Relaxed surfaces of Tb2TiN2S2 (Cmce)

Miller indices refer to the conventional cell with roughly a = 14.2 Å, b = 5.6 Å, c = 5.6 Å. A slab's termination, or an adsorbate's site, needn't be the most stable one. Unless it was free, the lattice is the bulk crystal's, which may come from another functional.

A (100) slab (8 N, 8 S, 8 Tb and 4 Ti atoms), relaxed in r2SCAN:
28
Lattice="5.5862 0 0 0 5.5859 0 0 0 27.6433" pbc="T T F"
S 2.793 0 7.653
S 0 2.793 7.653
Tb 0 0 8.541
Tb 2.793 2.793 8.541
Ti 2.793 0 10.175
N 4.451 1.135 10.207
N 1.658 1.658 10.207
Ti 0 2.793 10.175
N 3.928 3.928 10.207
N 1.135 4.451 10.207
Tb 0 0 11.926
Tb 2.793 2.793 11.926
S 2.793 0 12.732
S 0 2.793 12.732
S 0 0 14.911
S 2.793 2.793 14.911
Tb 2.793 0 15.717
Tb 0 2.793 15.717
N 3.928 1.135 17.437
N 1.135 1.658 17.437
N 4.451 3.928 17.437
N 1.658 4.451 17.437
Ti 0 0 17.468
Ti 2.793 2.793 17.468
Tb 2.793 0 19.102
Tb 0 2.793 19.102
S 0 0 19.99
S 2.793 2.793 19.99

A (001) slab (8 N, 8 S, 8 Tb and 4 Ti atoms), relaxed in r2SCAN:
28
Lattice="5.5859 0 0 -2.793 7.2195 0 0 0 26.0528" pbc="T T F"
N 1.812 0 7.891
Ti 0.261 0 8.845
S -0.093 2.451 8.77
S 2.7 4.769 8.77
Tb 2.768 1.745 8.93
Tb -0.025 5.474 8.93
N 3.895 0 9.96
N 1.1 0 10.513
Ti 2.88 0 11.622
Tb -0.029 1.711 11.609
S 2.742 2.525 11.65
S -0.051 4.694 11.65
Tb 2.764 5.509 11.609
N 4.419 0 12.766
N 1.626 0 13.287
Ti 0.087 0 14.431
Tb 2.764 1.711 14.444
S -0.051 2.525 14.403
S 2.742 4.694 14.403
Tb -0.029 5.509 14.444
N 3.893 0 15.54
N 1.102 0 16.093
Tb -0.025 1.745 17.123
Tb 2.768 5.474 17.123
Ti 3.054 0 17.207
S 2.7 2.451 17.283
S -0.093 4.769 17.283
N 4.605 0 18.162

A (111) slab (12 N, 12 S, 12 Tb and 6 Ti atoms), relaxed in r2SCAN with the first 16 atoms held:
42
Lattice="7.741 0 0 -2.0154 7.6384 0 0 0 26.8098" pbc="T T F"
Tb 3.134 0.827 11.5
Tb 2.127 4.646 11.5
N 4.124 3.495 11.948
N 3.296 6.632 11.948
Tb 6.301 1.662 12.396
Tb 5.293 5.481 12.396
S 1.358 2.4 13.187
S 0.35 6.22 13.187
N 4.304 1.135 13.512
Ti 3.71 3.021 13.853
Ti 2.702 6.84 13.853
N 3.116 4.907 14.193
S 6.062 3.642 14.518
S 5.054 7.461 14.518
Tb 2.127 0.561 15.31
Tb 1.119 4.38 15.31
Tb 4.673 1.216 7.968
N 4.582 7.636 8.238
N 5.707 3.222 8.252
Tb 6.058 5.802 8.651
Tb -0.222 1.98 9.048
S 2.475 2.633 9.208
S 1.39 6.585 9.227
N 4.437 5.268 9.924
Ti 4.748 3.379 9.986
Ti 3.683 7.041 10.033
N 5.203 1.365 10.29
S 0.423 0.07 10.884
S -0.602 3.96 10.884
N 3.3 2.522 15.781
N 2.11 7.079 15.793
Tb 5.419 1.46 16.282
Tb 4.354 5.216 16.31
S 0.348 2.173 16.944
S -0.639 5.919 16.956
N 2.261 4.694 17.293
Ti 1.753 6.601 17.531
Ti 2.823 2.775 17.557
N 2.866 0.749 18.029
S 4.95 3.316 18.265
S 3.935 7.201 18.338
Tb 0.833 0.229 18.558

A (111) slab (12 N, 12 S, 12 Tb and 6 Ti atoms), relaxed in r2SCAN:
42
Lattice="7.741 0 0 -2.0154 7.6384 0 0 0 26.8104" pbc="T T F"
N 4.9 7.475 7.939
Tb -1.366 6.031 8.6
Tb -0.23 1.764 8.713
S 1.387 6.484 8.812
S 2.442 2.67 8.937
Ti 3.627 7.075 9.282
N 4.48 5.235 9.544
Ti 4.605 3.296 9.726
N 5.437 1.442 9.756
S -0.664 3.941 10.335
S 0.572 0.126 10.634
Tb 3.253 0.768 11.026
Tb 2.066 4.7 10.974
N 3.219 6.818 11.433
N 4.122 3.314 11.477
Tb 6.299 1.609 12.011
Tb 5.166 5.505 11.956
S 0.362 6.182 12.747
S 1.374 2.455 12.778
N 4.218 1.113 13.224
Ti 3.71 3.021 13.405
Ti 2.702 6.84 13.405
N 3.203 4.929 13.586
S 6.046 3.587 14.032
S 5.043 7.499 14.064
Tb 1.121 4.433 14.8
Tb 2.255 0.537 14.854
N 3.298 2.728 15.333
N 2.186 6.862 15.377
Tb 5.355 1.342 15.836
Tb 4.167 5.274 15.784
S -0.893 5.916 16.177
S 0.343 2.101 16.476
Ti 2.816 2.746 17.085
N 1.983 4.6 17.054
N 2.94 0.807 17.266
Ti 1.778 6.605 17.529
S 4.978 3.373 17.874
S 4.018 7.196 17.998
Tb -0.091 4.278 18.098
Tb 1.045 0.011 18.21
N 0.505 6.205 18.871

A (113) slab (24 N, 24 S, 24 Tb and 12 Ti atoms), relaxed in r2SCAN:
84
Lattice="7.741 0 0 1.6947 16.5973 0 0 0 25.4882" pbc="T T F"
N 4.963 6.595 7.896
S 4.709 14.286 7.865
S 3.382 3.861 8.039
S 8.237 12.641 8.006
Tb 0.707 2.899 8.069
Ti 5.554 4.97 8.397
S 8.005 5.695 8.389
N 4.895 9.643 8.426
Tb 5.622 11.655 8.357
N 7.701 0.629 8.526
Ti 2.76 13.196 8.578
Tb 2.999 6.589 8.952
N 6.53 3.178 9.088
Tb 6.186 7.925 9.193
Tb 7.965 15.192 9.184
N 3.451 11.81 9.539
S 1.463 9.021 9.623
Tb 3.397 16.304 9.641
S 4.418 0.59 9.747
Ti 6.684 1.481 9.916
Ti 3.813 9.75 9.911
N 2.257 14.337 9.881
N 5.227 5.299 10.242
S 1.419 2.377 10.596
N 4.225 7.952 10.577
Tb 4.099 3.3 10.673
S 6.196 10.766 10.803
Tb 1.185 11.57 10.875
Tb 7.259 4.505 11.078
N 8.866 16.483 11.213
S 2.308 5.532 11.421
Tb 4.316 12.775 11.5
S 7.102 13.883 11.479
N 6.14 2.476 11.74
Ti 4.758 6.514 11.788
S 7.015 7.321 12.022
N 3.312 10.328 12.049
Ti 1.691 14.739 12.012
S 4.067 15.553 12.255
Tb 2.165 8.272 12.363
Tb 5.201 0.017 12.523
N 2.242 12.881 12.454
Tb 0.524 1.129 12.965
N 5.178 4.861 13.034
Tb 5.256 9.471 13.125
S 3.354 2.19 13.234
N 4.108 7.414 13.439
Ti 5.729 3.004 13.476
S 8.146 10.422 13.466
Ti 2.662 11.229 13.7
N 9.021 15.267 13.749
S 8.059 3.859 14.01
Tb 3.105 4.968 13.988
S 5.112 12.211 14.067
N 6.296 1.26 14.275
Tb 7.902 13.237 14.41
Tb 6.235 6.172 14.613
S 1.224 6.977 14.685
Tb 3.321 14.443 14.815
N 3.195 9.791 14.911
S 6.002 15.365 14.892
N 2.193 12.444 15.246
N 5.164 3.406 15.607
Ti 3.607 7.992 15.578
Ti 8.477 16.262 15.573
S 1.308 0.556 15.741
Tb 4.023 1.439 15.847
N 3.969 5.932 15.949
S 5.958 8.722 15.865
Tb 7.196 2.551 16.305
Tb 1.234 9.817 16.296
N 8.631 14.565 16.4
Tb 4.421 11.153 16.536
Ti 4.66 4.547 16.911
N 5.765 0.516 16.962
Tb 1.798 6.088 17.132
N 2.526 8.099 17.062
S 7.156 12.048 17.099
Ti 1.866 12.773 17.091
S 4.039 13.882 17.45
Tb 6.713 14.844 17.419
S 6.925 5.102 17.482
S 2.711 3.457 17.624
N 2.457 11.147 17.592

A (510) slab (16 N, 16 S, 16 Tb and 8 Ti atoms), relaxed in r2SCAN:
56
Lattice="5.5862 0 0 0 15.7206 0 0 0 28.8389" pbc="T T F"
S 0.12 5.35 7.761
Tb 2.817 5.566 8.533
S 2.883 2.791 9.044
N 3.772 7.321 9.494
Tb 0.08 3.262 9.686
Ti 5.326 6.468 9.926
S 0.048 0.479 10.295
N 1.697 5.518 10.493
N 4.479 4.975 10.682
Tb 2.826 0.912 11.22
Ti 2.735 4.068 11.287
Tb 2.786 7.276 11.506
S 2.805 13.747 11.495
N 1.153 3.024 11.729
S 0.037 7.636 12.054
Tb 0.012 14.056 12.142
N 3.955 2.704 12.244
Ti 5.57 1.615 12.554
S 5.582 11.307 12.72
Tb 5.54 4.815 12.755
N 4.468 0.084 13.158
N 1.669 0.715 13.248
S 2.76 5.284 13.507
Tb 2.791 11.785 13.641
Ti 2.778 14.918 13.826
S 2.782 8.89 13.914
N 1.152 13.823 14.149
Tb 2.783 2.493 14.283
Tb 5.576 9.122 14.555
N 3.945 13.513 14.69
S 5.575 2.726 14.925
Ti 5.571 12.418 15.013
Tb 5.584 15.551 15.198
S 5.553 6.332 15.331
N 4.462 10.901 15.591
N 1.675 11.531 15.681
S 2.789 0.308 16.119
Tb 2.747 6.801 16.083
Ti 2.777 10.001 16.285
N 1.162 8.911 16.595
Tb 2.805 13.28 16.697
S 2.83 3.979 16.785
N 3.946 8.592 17.11
Tb 5.579 4.34 17.333
S 0.012 13.589 17.344
Ti 5.528 7.547 17.552
Tb 0.033 10.703 17.619
N 1.686 6.64 18.157
N 4.49 6.097 18.346
S 2.841 11.136 18.543
Ti 2.533 5.148 18.913
Tb 2.873 8.354 19.153
N 0.979 4.295 19.345
S 0.09 8.825 19.795
Tb 0.023 6.049 20.306
S 2.913 6.265 21.077

A (401) slab (16 N, 16 S, 16 Tb and 8 Ti atoms), relaxed in r2SCAN:
56
Lattice="5.5859 0 0 -2.793 13.302 0 0 0 30.2277" pbc="T T F"
S 2.764 6.976 7.783
Tb 0.043 6.614 8.458
S 0.024 9.317 9.219
N -0.961 4.803 9.268
Ti 3.071 5.608 9.788
Tb 2.826 8.815 10.004
N 1.117 6.509 10.433
N 3.92 6.949 10.78
S 2.835 11.607 10.775
Tb -0.036 4.699 11.303
Ti 0.078 7.886 11.349
Tb 0.049 11.129 11.391
S 2.688 4.186 11.772
N 1.649 8.792 12.036
S 2.783 0.513 12.217
N -1.14 9.312 12.209
Tb 2.739 6.859 12.81
Ti 2.829 10.186 12.894
Tb 5.575 0 13.131
N 1.118 11.192 13.432
S -0.076 6.506 13.479
S -0.069 2.864 13.579
N -1.674 11.438 13.986
Tb 2.732 2.573 14.193
Tb -0.055 9.325 14.287
Ti -0.014 12.518 14.355
S 2.713 8.781 14.997
N 1.599 0.698 15.06
N 4.392 0.05 15.167
S 2.713 5.269 15.231
Ti -0.014 1.532 15.873
Tb -0.055 4.725 15.94
Tb 2.732 11.477 16.035
N 3.912 2.612 16.241
S -0.069 11.186 16.649
S -0.076 7.544 16.748
N 1.118 2.858 16.796
Tb 2.783 0.748 17.097
Ti 2.829 3.864 17.334
Tb 2.739 7.191 17.417
S -0.01 0.235 18.011
N 4.446 4.738 18.019
N 1.649 5.258 18.191
S 2.688 9.864 18.456
Tb 0.049 2.921 18.837
Ti 0.078 6.164 18.879
Tb -0.036 9.35 18.924
N 3.92 7.101 19.447
S 2.835 2.443 19.453
N 1.117 7.541 19.795
Tb 2.826 5.235 20.224
Ti 3.071 8.442 20.44
S 0.024 4.733 21.009
N -0.961 9.247 20.959
Tb 0.043 7.436 21.77
S 2.764 7.074 22.445

A (310) slab (12 N, 12 S, 12 Tb and 6 Ti atoms), relaxed in r2SCAN:
42
Lattice="5.5862 0 0 0 11.0602 0 0 0 28.3165" pbc="T T F"
S 0.126 7.768 7.755
Tb 2.824 8.144 8.458
N 3.777 10.069 9.01
S 2.892 5.555 9.577
Ti 5.33 9.332 9.622
Tb 0.09 6.158 10.095
N 1.701 8.53 10.38
N 4.484 8.046 10.69
Tb 2.791 10.468 10.983
S 0.042 3.599 11.307
S 0.04 10.937 11.442
Ti 2.736 7.303 11.479
Tb 2.819 4.242 12.132
N 1.166 6.369 12.146
N 3.965 6.195 12.727
Tb 5.536 8.332 12.756
S 2.787 1.487 12.983
Ti 5.562 5.167 13.25
S 2.754 8.972 13.378
Tb 5.578 1.843 13.557
N 4.449 3.813 14.158
N 1.656 4.458 14.159
Tb 2.785 6.428 14.759
S 5.547 10.36 14.939
Ti 2.768 3.104 15.067
S 5.58 6.784 15.333
N 1.172 2.075 15.59
Tb 2.743 10.999 15.56
N 3.959 1.902 16.17
Tb 0.026 4.029 16.184
Ti 5.529 0.968 16.838
S 2.833 8.394 16.875
S 2.835 4.671 17.009
Tb 5.584 8.863 17.334
N 1.691 0.225 17.627
N 4.495 10.801 17.937
Tb 2.883 2.113 18.222
S 0.099 2.716 18.74
Ti 2.537 9.999 18.694
N 0.984 9.262 19.307
Tb 0.031 0.127 19.859
S 2.919 0.503 20.562
